Relaxed structures from a DFT study of Si at the coincidence interface of Rh(111) with Si-terminated 3C-SiC(111)

They can include metastable forms and reference structures, such as a clean host or a free molecule. Learned potentials proposed many of the starting structures, and made any amorphous part.

A periodic cell (C36Rh84Si37), relaxed in r2SCAN with the first 30 atoms held:
157
Lattice="8.0618 4.6545 0 -8.0618 4.6545 0 0 0 25.4217" pbc="T T T"
Si -5.378 3.107 21.382
Si -0.003 3.106 21.382
Si 5.372 3.107 21.382
Si -2.696 4.651 21.382
Si 2.679 4.651 21.382
Si 8.053 4.651 21.382
Si -5.375 6.2 21.382
Si 0 6.201 21.382
Si 5.374 6.201 21.382
C -4.483 4.653 21.872
C 0.892 4.653 21.872
C 6.267 4.653 21.872
C 0.892 1.55 22.005
C -1.796 3.102 22.023
C 3.579 3.101 22.023
C -1.795 6.204 22.005
C 3.579 6.204 22.005
C 0.892 7.756 22.023
Rh -3.145 2.312 23.864
Rh -0.437 2.327 23.864
Rh 2.23 2.311 23.864
Rh -7.18 4.664 23.864
Rh -4.483 4.653 23.932
Rh -1.805 4.665 23.864
Rh 0.892 4.653 23.932
Rh 3.57 4.665 23.864
Rh 6.267 4.653 23.932
Rh -3.124 6.982 23.864
Rh -0.458 6.966 23.864
Rh 2.251 6.982 23.864
Rh 0.883 1.548 0.582
Rh -1.808 1.559 0.641
Rh -5.846 3.863 0.638
Rh -3.134 3.87 0.637
Rh -0.469 3.863 0.638
Rh 2.243 3.869 0.64
Rh 4.906 3.862 0.638
Rh -4.495 6.211 0.636
Rh -1.802 6.202 0.583
Rh 0.882 6.215 0.638
Rh 3.572 6.2 0.581
Rh -0.445 8.525 0.641
Rh -0.467 0.769 2.794
Rh -4.499 3.095 2.79
Rh -1.811 3.098 2.814
Rh 0.875 3.093 2.795
Rh 3.565 3.086 2.813
Rh -5.843 5.42 2.794
Rh -3.151 5.424 2.791
Rh -0.463 5.425 2.79
Rh 2.222 5.42 2.793
Rh 4.905 5.419 2.791
Rh -1.807 7.749 2.794
Rh 0.874 7.747 2.827
Rh -3.158 2.311 4.97
Rh -0.483 2.319 4.979
Rh 2.208 2.321 4.981
Rh -7.196 4.644 4.98
Rh -4.503 4.647 4.974
Rh 0.868 4.643 4.99
Rh 3.561 4.624 4.968
Rh 6.245 4.638 4.992
Rh -1.807 4.652 4.974
Rh -3.156 6.968 4.983
Rh -0.481 6.97 4.998
Rh 2.208 6.964 4.972
Rh 0.811 1.546 7.133
Rh -5.855 3.87 7.142
Rh -3.142 3.891 7.101
Rh 3.523 6.117 7.088
Rh -4.49 6.188 7.146
Rh -1.834 1.54 7.168
Rh 2.194 3.845 7.178
Rh -0.479 3.883 7.167
Rh 4.897 3.858 7.171
Rh -1.826 6.191 7.213
Rh 0.869 6.19 7.181
Rh -0.487 8.515 7.181
Rh -4.305 2.92 9.112
Rh -5.901 5.614 9.219
Rh 0.804 7.708 9.33
Rh -0.519 0.766 9.36
Rh -1.794 3.113 9.355
Rh 0.824 3.132 9.388
Rh 3.565 3.099 9.36
Rh -3.238 5.374 9.431
Rh -0.48 5.414 9.393
Rh 2.204 5.404 9.37
Rh 4.911 5.355 9.389
Rh -1.841 7.744 9.397
Si -5.463 3.952 10.598
Rh -3.193 2.313 11.551
Rh -0.499 2.347 11.592
Rh 2.2 2.312 11.554
Rh -1.838 4.642 11.572
Rh 3.501 4.639 11.587
Rh 6.191 4.662 11.646
Rh -0.503 6.948 11.595
Rh -3.163 7.02 11.595
Rh 0.826 4.62 11.654
Rh -7.345 4.71 11.659
Rh 2.154 6.846 11.872
Rh -4.394 4.777 12.314
Si -2.698 1.612 13.798
Si -0.004 3.068 13.81
Si 2.756 4.681 13.831
Si 0.01 6.278 13.818
Si -2.695 7.723 13.814
Si 2.664 1.636 13.893
Si -8 4.668 13.881
Si -2.574 4.666 13.908
Si 2.687 7.722 13.969
C 0.914 4.67 14.38
C 6.28 4.667 14.385
C 0.904 1.574 14.545
C -1.762 3.1 14.527
C 3.603 3.13 14.529
C -4.451 4.674 14.508
C -1.757 6.231 14.532
C 3.621 6.207 14.559
C 0.904 7.779 14.572
Si 0.906 4.663 16.335
Si 6.276 4.663 16.341
Si 0.906 1.565 16.405
Si -1.778 3.105 16.393
Si 3.597 3.118 16.395
Si -4.463 4.671 16.387
Si -1.775 6.222 16.395
Si 3.603 6.209 16.413
Si 0.902 7.768 16.422
C -0.893 1.546 16.993
C -3.573 3.12 17.004
C 1.798 3.125 16.99
C -6.25 4.667 17.008
C -0.874 4.662 16.985
C 4.503 4.66 17.002
C -3.572 6.214 17.001
C 1.798 6.202 16.994
C -0.896 7.779 17.001
Si -0.896 1.547 18.878
Si -3.579 3.113 18.884
Si 1.793 3.116 18.876
Si -6.259 4.661 18.886
Si -0.883 4.659 18.873
Si 4.494 4.658 18.883
Si -3.579 6.208 18.883
Si 1.792 6.201 18.879
Si -0.898 7.77 18.883
C -2.689 1.567 19.489
C 2.685 1.57 19.487
C -0.004 3.095 19.483
C -8.045 4.658 19.49
C -2.668 4.658 19.487
C 2.706 4.657 19.488
C -0.003 6.222 19.485
C 2.683 7.749 19.487
C -2.691 7.75 19.492

A slab (C36Rh83Si37, net moment 5.3 μB), relaxed in r2SCAN with the first 30 atoms held:
156
Lattice="8.0618 4.6545 0 -8.0618 4.6545 0 0 0 36.14" pbc="T T F"
Si -5.377 3.107 14.035
Si -0.003 3.106 14.035
Si 5.372 3.107 14.035
Si -2.696 4.651 14.035
Si 2.679 4.651 14.035
Si 8.054 4.651 14.035
Si -5.374 6.2 14.035
Si 0 6.201 14.035
Si 5.375 6.201 14.035
C -4.483 4.653 14.525
C 0.892 4.653 14.525
C 6.267 4.653 14.525
C 0.892 1.55 14.658
C -1.795 3.102 14.677
C 3.579 3.101 14.677
C -1.795 6.204 14.658
C 3.579 6.204 14.658
C 0.892 7.756 14.677
Rh -3.145 2.312 16.517
Rh -0.436 2.327 16.517
Rh 2.23 2.311 16.517
Rh -7.179 4.664 16.517
Rh -1.804 4.665 16.517
Rh 3.57 4.665 16.517
Rh -3.123 6.982 16.517
Rh -0.457 6.966 16.517
Rh 2.251 6.982 16.517
Rh -4.483 4.653 16.585
Rh 0.892 4.653 16.585
Rh 6.267 4.653 16.585
Si 2.683 1.55 6.496
Si -0.004 3.1 6.496
Si 5.37 3.1 6.496
Si -2.69 4.652 6.496
Si 2.685 4.652 6.496
Si 8.059 4.652 6.496
Si -0.004 6.205 6.496
Si 5.37 6.205 6.496
Si 2.683 7.755 6.496
C 0.892 1.55 7.093
C -1.795 3.101 7.094
C 3.579 3.101 7.094
C -4.482 4.653 7.089
C 0.892 4.653 7.089
C 6.267 4.653 7.089
C -1.795 6.204 7.093
C 3.579 6.204 7.093
C 0.892 7.755 7.094
Si 0.892 1.55 9.001
Si -1.795 3.101 9.002
Si 3.579 3.101 9.002
Si -4.482 4.653 8.996
Si 0.892 4.653 8.996
Si 6.267 4.653 8.996
Si -1.795 6.204 9.001
Si 3.579 6.204 9.001
Si 0.892 7.755 9.002
C -0.901 1.547 9.61
C -3.588 3.103 9.61
C 1.786 3.103 9.61
C -6.271 4.653 9.61
C -0.896 4.653 9.61
C 4.478 4.653 9.61
C -3.588 6.201 9.61
C 1.787 6.201 9.61
C -0.901 7.758 9.61
Si -0.9 1.547 11.513
Si -3.588 3.103 11.512
Si 1.786 3.103 11.513
Si -6.271 4.653 11.512
Si -0.897 4.653 11.513
Si 4.478 4.653 11.513
Si -3.588 6.202 11.513
Si 1.787 6.202 11.513
Si -0.901 7.758 11.513
C -2.696 1.56 12.121
C 2.679 1.56 12.121
C -0.01 3.092 12.121
C -8.054 4.652 12.121
C -2.68 4.652 12.121
C 2.695 4.651 12.121
C -0.008 6.214 12.121
C -2.697 7.746 12.121
C 2.677 7.746 12.121
Rh 0.887 1.547 18.671
Rh -1.804 1.561 18.736
Rh -5.84 3.865 18.735
Rh -3.13 3.87 18.736
Rh -0.465 3.865 18.735
Rh 2.244 3.87 18.735
Rh 4.909 3.865 18.735
Rh -4.491 6.215 18.736
Rh -1.8 6.201 18.671
Rh 0.884 6.215 18.736
Rh 3.574 6.201 18.67
Rh -0.442 8.525 18.736
Rh -0.459 0.77 20.9
Rh -4.49 3.095 20.901
Rh -1.804 3.096 20.935
Rh 0.884 3.096 20.905
Rh 3.573 3.096 20.935
Rh -5.837 5.424 20.901
Rh -3.146 5.424 20.9
Rh -0.461 5.423 20.905
Rh 2.227 5.424 20.904
Rh 4.913 5.424 20.901
Rh -1.804 7.749 20.901
Rh 0.884 7.753 20.935
Rh -3.153 2.319 23.107
Rh -0.463 2.318 23.106
Rh 2.223 2.321 23.105
Rh -7.179 4.649 23.107
Rh -4.494 4.646 23.108
Rh -1.805 4.646 23.106
Rh 0.881 4.646 23.116
Rh 3.569 4.647 23.105
Rh 6.255 4.646 23.108
Rh -3.149 6.971 23.107
Rh -0.463 6.974 23.105
Rh 2.224 6.972 23.105
Rh -1.803 1.539 25.316
Rh 0.878 1.527 25.286
Rh -5.836 3.865 25.315
Rh -3.152 3.875 25.316
Rh -0.467 3.868 25.319
Rh 2.223 3.868 25.319
Rh 4.907 3.876 25.315
Rh -4.503 6.194 25.316
Rh -1.822 6.204 25.286
Rh 0.878 6.198 25.318
Rh 3.578 6.204 25.285
Rh -0.471 8.518 25.316
Rh -0.462 0.77 27.495
Rh -4.5 3.088 27.495
Rh -1.822 3.086 27.497
Rh 0.876 3.104 27.495
Rh 3.576 3.086 27.496
Rh -5.844 5.424 27.495
Rh -3.147 5.421 27.495
Rh -0.456 5.415 27.494
Rh 2.212 5.414 27.492
Rh 4.902 5.421 27.495
Rh -1.809 7.742 27.495
Rh 0.877 7.761 27.496
Si 0.875 4.644 29.499
Rh -3.164 2.31 29.645
Rh -7.189 4.649 29.646
Rh -3.152 6.966 29.646
Rh 2.204 2.348 29.655
Rh -0.454 2.352 29.657
Rh -4.5 4.643 29.654
Rh -1.775 4.638 29.657
Rh 3.519 4.636 29.656
Rh 6.249 4.643 29.654
Rh -0.446 6.94 29.656
Rh 2.192 6.938 29.656

A slab (C36Rh84Si37, net moment 2.3 μB), relaxed in r2SCAN with the first 30 atoms held:
157
Lattice="8.0618 4.6545 0 -8.0618 4.6545 0 0 0 36.14" pbc="T T F"
Si -5.377 3.107 14.035
Si -0.003 3.106 14.035
Si 5.372 3.107 14.035
Si -2.696 4.651 14.035
Si 2.679 4.651 14.035
Si 8.054 4.651 14.035
Si -5.374 6.2 14.035
Si 0 6.201 14.035
Si 5.375 6.201 14.035
C -4.483 4.653 14.525
C 0.892 4.653 14.525
C 6.267 4.653 14.525
C 0.892 1.55 14.658
C -1.795 3.102 14.677
C 3.579 3.101 14.677
C -1.795 6.204 14.658
C 3.579 6.204 14.658
C 0.892 7.756 14.677
Rh -3.145 2.312 16.517
Rh -0.436 2.327 16.517
Rh 2.23 2.311 16.517
Rh -7.179 4.664 16.517
Rh -1.804 4.665 16.517
Rh 3.57 4.665 16.517
Rh -3.123 6.982 16.517
Rh -0.457 6.966 16.517
Rh 2.251 6.982 16.517
Rh -4.483 4.653 16.585
Rh 0.892 4.653 16.585
Rh 6.267 4.653 16.585
Si -1.795 3.101 4.957
Si -2.682 1.565 6.541
Si 2.687 1.556 6.458
Si -0.021 3.101 6.541
Si 5.363 3.1 6.458
Si -2.682 4.637 6.541
Si 2.688 4.646 6.458
Si 0.001 6.213 6.46
Si 2.674 7.755 6.46
Si 0.002 9.299 6.46
C 0.888 1.549 7.061
C 3.58 3.101 7.079
C -4.48 4.649 7.057
C 0.888 4.652 7.057
C 6.269 4.656 7.057
C -1.793 6.2 7.061
C 3.582 6.208 7.061
C 0.892 7.755 7.081
C -1.795 3.101 7.223
Si 0.892 1.55 8.992
Si 3.579 3.101 8.99
Si -4.482 4.653 8.987
Si 0.892 4.652 8.987
Si 6.267 4.652 8.987
Si -1.795 6.204 8.992
Si 3.58 6.204 8.992
Si 0.892 7.755 8.988
Si -1.795 3.101 9.086
C -0.896 1.539 9.614
C -3.597 3.103 9.614
C 1.786 3.103 9.593
C -6.271 4.654 9.589
C -0.892 4.661 9.614
C 4.478 4.653 9.593
C -3.587 6.201 9.593
C 1.787 6.201 9.589
C -0.902 7.757 9.588
Si -0.897 1.541 11.523
Si -3.595 3.103 11.523
Si 1.786 3.103 11.509
Si -6.271 4.654 11.508
Si -0.893 4.659 11.523
Si 4.478 4.653 11.509
Si -3.588 6.202 11.509
Si 1.787 6.201 11.508
Si -0.902 7.758 11.508
C -2.696 1.559 12.112
C 2.679 1.559 12.108
C -0.009 3.092 12.112
C -2.681 4.652 12.112
C 2.694 4.652 12.108
C -0.006 6.218 12.112
C -2.697 7.747 12.108
C 2.673 7.747 12.112
C 0.009 9.302 12.112
Rh 0.892 1.55 18.669
Rh -1.798 1.564 18.736
Rh -5.834 3.868 18.736
Rh -3.124 3.873 18.736
Rh -0.46 3.868 18.736
Rh 2.25 3.873 18.736
Rh 4.915 3.868 18.736
Rh -4.486 6.218 18.736
Rh -1.795 6.204 18.669
Rh 0.889 6.218 18.736
Rh 3.579 6.204 18.669
Rh -0.437 8.528 18.736
Rh -0.449 0.775 20.902
Rh -4.481 3.1 20.903
Rh -1.793 3.102 20.933
Rh 0.894 3.1 20.903
Rh 3.581 3.102 20.933
Rh -5.827 5.429 20.903
Rh -3.137 5.43 20.902
Rh -0.452 5.429 20.903
Rh 2.238 5.43 20.902
Rh 4.922 5.429 20.903
Rh -1.794 7.754 20.903
Rh 0.894 7.756 20.933
Rh -3.138 2.327 23.106
Rh -0.448 2.324 23.107
Rh 2.236 2.327 23.106
Rh -7.165 4.655 23.107
Rh -4.48 4.654 23.109
Rh -1.791 4.655 23.107
Rh 0.895 4.654 23.109
Rh 3.584 4.655 23.107
Rh 6.269 4.654 23.109
Rh -3.136 6.979 23.107
Rh -0.451 6.981 23.106
Rh 2.239 6.979 23.107
Rh -1.792 1.55 25.314
Rh 0.895 1.551 25.308
Rh -5.823 3.879 25.314
Rh -3.137 3.878 25.314
Rh -0.449 3.878 25.314
Rh 2.238 3.878 25.314
Rh 4.926 3.879 25.314
Rh -4.479 6.204 25.314
Rh -1.792 6.205 25.308
Rh 0.895 6.204 25.314
Rh 3.582 6.205 25.308
Rh -0.45 8.532 25.314
Rh -0.446 0.776 27.491
Rh -4.478 3.102 27.491
Rh -1.791 3.103 27.492
Rh 0.896 3.102 27.491
Rh 3.584 3.103 27.492
Rh -5.822 5.431 27.491
Rh -3.133 5.43 27.491
Rh -0.447 5.431 27.491
Rh 2.241 5.43 27.491
Rh 4.927 5.431 27.491
Rh -1.791 7.757 27.491
Rh 0.896 7.757 27.492
Rh -3.138 2.325 29.645
Rh -0.448 2.325 29.645
Rh 2.237 2.325 29.645
Rh -7.168 4.655 29.644
Rh -4.48 4.653 29.644
Rh -1.794 4.655 29.644
Rh 0.895 4.653 29.644
Rh 3.581 4.655 29.644
Rh 6.269 4.653 29.644
Rh -3.135 6.98 29.645
Rh -0.451 6.979 29.645
Rh 2.239 6.98 29.645

A slab (C36Rh83Si37, net moment 8.6 μB), relaxed in r2SCAN with the first 30 atoms held:
156
Lattice="8.0618 4.6545 0 -8.0618 4.6545 0 0 0 36.14" pbc="T T F"
Si -5.377 3.107 14.035
Si -0.003 3.106 14.035
Si 5.372 3.107 14.035
Si -2.696 4.651 14.035
Si 2.679 4.651 14.035
Si 8.054 4.651 14.035
Si -5.374 6.2 14.035
Si 0 6.201 14.035
Si 5.375 6.201 14.035
C -4.483 4.653 14.525
C 0.892 4.653 14.525
C 6.267 4.653 14.525
C 0.892 1.55 14.658
C -1.795 3.102 14.677
C 3.579 3.101 14.677
C -1.795 6.204 14.658
C 3.579 6.204 14.658
C 0.892 7.756 14.677
Rh -3.145 2.312 16.517
Rh -0.436 2.327 16.517
Rh 2.23 2.311 16.517
Rh -7.179 4.664 16.517
Rh -1.804 4.665 16.517
Rh 3.57 4.665 16.517
Rh -3.123 6.982 16.517
Rh -0.457 6.966 16.517
Rh 2.251 6.982 16.517
Rh -4.483 4.653 16.585
Rh 0.892 4.653 16.585
Rh 6.267 4.653 16.585
Si 2.683 1.55 6.496
Si -0.004 3.1 6.496
Si 5.37 3.1 6.496
Si -2.69 4.652 6.496
Si 2.685 4.652 6.496
Si 8.059 4.652 6.496
Si -0.004 6.205 6.496
Si 5.371 6.205 6.496
Si 2.683 7.754 6.496
C 0.892 1.549 7.093
C -1.795 3.101 7.094
C 3.579 3.101 7.094
C -4.482 4.652 7.089
C 0.892 4.652 7.089
C 6.267 4.652 7.089
C -1.795 6.204 7.093
C 3.579 6.204 7.093
C 0.892 7.755 7.094
Si 0.892 1.549 9.001
Si -1.795 3.101 9.002
Si 3.58 3.101 9.002
Si -4.482 4.652 8.996
Si 0.892 4.652 8.996
Si 6.267 4.652 8.996
Si -1.795 6.204 9.001
Si 3.579 6.204 9.001
Si 0.892 7.755 9.002
C -0.9 1.547 9.61
C -3.588 3.103 9.61
C 1.786 3.103 9.61
C -6.271 4.653 9.61
C -0.896 4.653 9.61
C 4.478 4.653 9.61
C -3.588 6.201 9.61
C 1.787 6.201 9.61
C -0.901 7.758 9.61
Si -0.9 1.547 11.513
Si -3.588 3.103 11.512
Si 1.786 3.103 11.513
Si -6.271 4.653 11.512
Si -0.897 4.653 11.513
Si 4.478 4.653 11.513
Si -3.588 6.202 11.513
Si 1.787 6.201 11.513
Si -0.901 7.758 11.512
C -2.696 1.56 12.121
C 2.679 1.56 12.121
C -0.01 3.092 12.121
C -8.054 4.651 12.121
C -2.679 4.651 12.121
C 2.695 4.651 12.121
C -0.008 6.214 12.121
C -2.697 7.746 12.121
C 2.677 7.746 12.121
Rh 0.889 1.548 18.67
Rh -1.801 1.563 18.736
Rh -5.838 3.868 18.735
Rh -3.126 3.871 18.738
Rh -0.464 3.866 18.735
Rh 2.246 3.874 18.738
Rh 4.912 3.866 18.735
Rh -4.49 6.217 18.736
Rh -1.799 6.203 18.67
Rh 0.886 6.216 18.736
Rh 3.576 6.203 18.669
Rh -0.443 8.526 18.738
Rh -0.455 0.772 20.899
Rh -4.485 3.098 20.899
Rh -1.795 3.097 20.939
Rh 0.888 3.098 20.9
Rh 3.574 3.1 20.929
Rh -5.832 5.426 20.908
Rh -3.142 5.426 20.899
Rh -0.457 5.427 20.902
Rh 2.232 5.431 20.909
Rh 4.917 5.426 20.902
Rh -1.803 7.749 20.909
Rh 0.888 7.754 20.929
Rh -3.15 2.324 23.106
Rh -0.458 2.321 23.104
Rh 2.228 2.32 23.108
Rh 0.886 4.647 23.108
Rh 3.576 4.648 23.106
Rh -7.171 4.653 23.109
Rh -4.491 4.652 23.111
Rh -1.801 4.654 23.106
Rh 6.263 4.652 23.109
Rh -3.143 6.976 23.102
Rh -0.456 6.979 23.105
Rh 2.23 6.974 23.103
Rh -1.802 1.548 25.316
Rh 0.899 1.54 25.323
Rh -5.833 3.893 25.332
Rh -3.146 3.873 25.307
Rh -0.461 3.875 25.315
Rh 2.227 3.875 25.307
Rh 4.918 3.874 25.315
Rh -4.504 6.192 25.329
Rh -1.802 6.204 25.309
Rh 0.887 6.199 25.316
Rh 3.571 6.2 25.309
Rh -0.461 8.527 25.309
Rh -0.421 0.771 27.481
Rh -4.505 3.125 27.482
Rh -1.803 3.1 27.485
Rh 0.901 3.069 27.481
Rh 3.554 3.069 27.481
Si -5.833 5.424 27.541
Rh -3.178 5.424 27.479
Rh -0.459 5.426 27.483
Rh 2.231 5.424 27.483
Rh 4.916 5.426 27.483
Rh -1.802 7.752 27.484
Rh 0.901 7.782 27.484
Rh -3.147 2.319 29.626
Rh -0.47 2.326 29.633
Rh 2.225 2.287 29.6
Rh -1.805 4.649 29.625
Rh 0.884 4.65 29.625
Rh 3.568 4.649 29.625
Rh 6.258 4.646 29.625
Rh -7.154 4.664 29.604
Rh -4.521 4.665 29.598
Rh -3.139 6.98 29.633
Rh -0.464 6.975 29.627
Rh 2.228 6.962 29.634

A slab (C36Rh84Si37, net moment 0.6 μB), relaxed in r2SCAN with the first 30 atoms held:
157
Lattice="8.0618 4.6545 0 -8.0618 4.6545 0 0 0 36.14" pbc="T T F"
Si -5.377 3.107 14.035
Si -0.003 3.106 14.035
Si 5.372 3.107 14.035
Si -2.696 4.651 14.035
Si 2.679 4.651 14.035
Si 8.054 4.651 14.035
Si -5.374 6.2 14.035
Si 0 6.201 14.035
Si 5.375 6.201 14.035
C -4.483 4.653 14.525
C 0.892 4.653 14.525
C 6.267 4.653 14.525
C 0.892 1.55 14.658
C -1.795 3.102 14.677
C 3.579 3.101 14.677
C -1.795 6.204 14.658
C 3.579 6.204 14.658
C 0.892 7.756 14.677
Rh -3.145 2.312 16.517
Rh -0.436 2.327 16.517
Rh 2.23 2.311 16.517
Rh -7.179 4.664 16.517
Rh -1.804 4.665 16.517
Rh 3.57 4.665 16.517
Rh -3.123 6.982 16.517
Rh -0.457 6.966 16.517
Rh 2.251 6.982 16.517
Rh -4.483 4.653 16.585
Rh 0.892 4.653 16.585
Rh 6.267 4.653 16.585
Si -6.275 4.653 4.713
Si 2.674 4.653 6.449
Si -2.687 1.556 6.452
Si -5.423 3.18 6.456
Si -7.972 4.653 6.458
Si -5.423 6.125 6.456
Si -2.687 7.749 6.452
Si 0.006 3.083 6.571
Si -2.71 4.653 6.567
Si 0.006 6.222 6.571
C 3.564 3.074 7.008
C 6.302 4.653 7.007
C 3.564 6.231 7.008
C -1.797 3.098 7.089
C 0.894 4.653 7.089
C -1.797 6.207 7.088
C 0.886 1.563 7.175
C -4.467 4.653 7.171
C 0.886 7.743 7.176
Si 0.89 1.554 9.039
Si -1.798 3.096 9.009
Si 3.573 3.091 8.954
Si -4.478 4.653 9.034
Si 0.897 4.653 9.005
Si 6.28 4.653 8.951
Si -1.798 6.209 9.009
Si 3.573 6.214 8.953
Si 0.89 7.751 9.039
C 4.478 4.653 9.55
C -0.908 1.542 9.615
C -3.589 3.094 9.614
C 1.795 3.107 9.615
C -6.271 4.653 9.639
C -0.897 4.653 9.608
C -3.589 6.211 9.614
C 1.795 6.198 9.615
C -0.908 7.763 9.615
Si -0.906 1.543 11.515
Si -3.589 3.097 11.514
Si 1.792 3.106 11.515
Si -6.271 4.653 11.528
Si -0.897 4.653 11.514
Si 4.478 4.653 11.485
Si -3.589 6.208 11.514
Si 1.793 6.199 11.515
Si -0.906 7.762 11.515
C 2.68 1.562 12.127
C -0.009 3.091 12.118
C 5.362 3.097 12.119
C -8.056 4.652 12.126
C -2.682 4.652 12.118
C 2.701 4.652 12.119
C -0.008 6.215 12.118
C 5.363 6.209 12.119
C 2.678 7.744 12.127
Rh 0.888 1.547 18.67
Rh -1.803 1.561 18.736
Rh -5.839 3.866 18.735
Rh -3.129 3.871 18.736
Rh -0.465 3.866 18.735
Rh 2.245 3.87 18.736
Rh 4.91 3.866 18.735
Rh -4.49 6.216 18.736
Rh -1.799 6.202 18.67
Rh 0.884 6.216 18.736
Rh 3.575 6.202 18.67
Rh -0.442 8.525 18.736
Rh -0.458 0.771 20.903
Rh -4.49 3.095 20.903
Rh -1.802 3.097 20.933
Rh 0.885 3.095 20.903
Rh 3.572 3.097 20.933
Rh -5.835 5.424 20.903
Rh -3.145 5.425 20.903
Rh -0.461 5.424 20.903
Rh 2.229 5.425 20.902
Rh 4.914 5.425 20.903
Rh -1.802 7.75 20.903
Rh 0.885 7.752 20.933
Rh -3.15 2.321 23.106
Rh -0.46 2.318 23.107
Rh 2.224 2.321 23.106
Rh -7.177 4.649 23.107
Rh -4.492 4.647 23.109
Rh -1.803 4.649 23.107
Rh 0.883 4.647 23.109
Rh 3.571 4.649 23.107
Rh 6.257 4.647 23.109
Rh -3.148 6.972 23.107
Rh -0.463 6.975 23.106
Rh 2.227 6.972 23.107
Rh -1.807 1.542 25.314
Rh 0.88 1.543 25.308
Rh -5.838 3.871 25.314
Rh -3.152 3.87 25.314
Rh -0.464 3.871 25.314
Rh 2.223 3.87 25.314
Rh 4.911 3.871 25.314
Rh -4.494 6.196 25.314
Rh -1.807 6.197 25.308
Rh 0.88 6.196 25.314
Rh 3.567 6.197 25.308
Rh -0.465 8.524 25.314
Rh -0.462 0.767 27.491
Rh -4.495 3.094 27.491
Rh -1.807 3.094 27.492
Rh 0.879 3.094 27.491
Rh 3.567 3.094 27.492
Rh -5.839 5.422 27.491
Rh -3.15 5.422 27.491
Rh -0.464 5.422 27.491
Rh 2.225 5.422 27.491
Rh 4.91 5.422 27.491
Rh -1.808 7.748 27.491
Rh 0.88 7.749 27.492
Rh -3.155 2.316 29.645
Rh -0.466 2.316 29.645
Rh 2.219 2.316 29.645
Rh -7.186 4.645 29.644
Rh -4.497 4.644 29.644
Rh -1.811 4.645 29.644
Rh 0.877 4.644 29.644
Rh 3.563 4.645 29.644
Rh 6.252 4.644 29.644
Rh -3.153 6.97 29.645
Rh -0.468 6.97 29.645
Rh 2.222 6.97 29.645
